Relaxed crystal structures

GaAlTe2 (P-6m2), relaxed in r2SCAN+D4:
{"group": "P-6m2", "cell": {"a": 4.079, "c": 17.266}, "sites": [["Ga", "2g", 0, 0, 0.0703], ["Al", "2h", "1/3", "2/3", 0.4259], ["Te", "2g", 0, 0, 0.3527], ["Te", "2i", "2/3", "1/3", 0.1428]]}

GaTe (P63/mmc), relaxed in r2SCAN+D4:
{"group": "P6_3/mmc", "cell": {"a": 4.072, "c": 17.078}, "sites": [["Ga", "4f", "1/3", "2/3", 0.1789], ["Te", "4f", "1/3", "2/3", 0.6054]]}

Ga2Te5 (I4/m), relaxed in r2SCAN+D4:
{"group": "I4/m", "cell": {"a": 8.045, "c": 6.874}, "sites": [["Ga", "4d", 0, 0.5, 0.25], ["Te", "2a", 0, 0, 0], ["Te", "8h", 0.1826, 0.3296, 0]]}

GaSiTe (R-3m), relaxed in r2SCAN+D4:
{"group": "R-3m", "cell": {"a": 3.983, "c": 35.021}, "sites": [["Si", "6c", 0, 0, 0.3231], ["Ga", "6c", 0, 0, 0.2549], ["Te", "6c", 0, 0, 0.1153]]}

GaAlTe2 (P63mc), relaxed in r2SCAN+D4:
{"group": "P6_3mc", "cell": {"a": 4.075, "c": 17.267}, "sites": [["Ga", "2b", "1/3", "2/3", 0.1777], ["Al", "2b", "1/3", "2/3", 0.3211], ["Te", "2b", "1/3", "2/3", 0.6042], ["Te", "2b", "1/3", "2/3", 0.8936]]}

Sc2Ga2Te5 (P3m1), relaxed in r2SCAN+D4:
{"group": "P3m1", "cell": {"a": 4.105, "c": 18.682}, "sites": [["Te", "1a", 0, 0, 0], ["Sc", "1b", "1/3", "2/3", 0.1021], ["Te", "1c", "2/3", "1/3", 0.1845], ["Te", "1a", 0, 0, 0.3673], ["Ga", "1b", "1/3", "2/3", 0.4336], ["Ga", "1b", "1/3", "2/3", 0.5636], ["Te", "1a", 0, 0, 0.63], ["Te", "1b", "1/3", "2/3", 0.8154], ["Sc", "1c", "2/3", "1/3", 0.8978]]}

Ga2HfTe4 (P3m1), relaxed in r2SCAN+D4:
{"group": "P3m1", "cell": {"a": 4.039, "c": 15.564}, "sites": [["Hf", "1a", 0, 0, 0], ["Te", "1c", "2/3", "1/3", 0.1105], ["Te", "1a", 0, 0, 0.3403], ["Ga", "1b", "1/3", "2/3", 0.4219], ["Ga", "1b", "1/3", "2/3", 0.5777], ["Te", "1a", 0, 0, 0.6594], ["Te", "1b", "1/3", "2/3", 0.8896]]}

YGaTe2 (R-3m), relaxed in r2SCAN+D4:
{"group": "R-3m", "cell": {"a": 4.352, "c": 22.56}, "sites": [["Ga", "3a", 0, 0, 0], ["Y", "3b", 0, 0, 0.5], ["Te", "6c", 0, 0, 0.2462]]}

ScGaTe3 (P3m1), relaxed in r2SCAN+D4:
{"group": "P3m1", "cell": {"a": 4.17, "c": 10.321}, "sites": [["Te", "1a", 0, 0, 0], ["Sc", "1b", "1/3", "2/3", 0.149], ["Te", "1c", "2/3", "1/3", 0.3156], ["Ga", "1c", "2/3", "1/3", 0.5638], ["Te", "1b", "1/3", "2/3", 0.6774]]}

YGaTe2 (P-3m1), relaxed in r2SCAN+D4:
{"group": "P-3m1", "cell": {"a": 4.377, "c": 7.651}, "sites": [["Y", "1a", 0, 0, 0], ["Ga", "1b", 0, 0, 0.5], ["Te", "2d", "1/3", "2/3", 0.233]]}
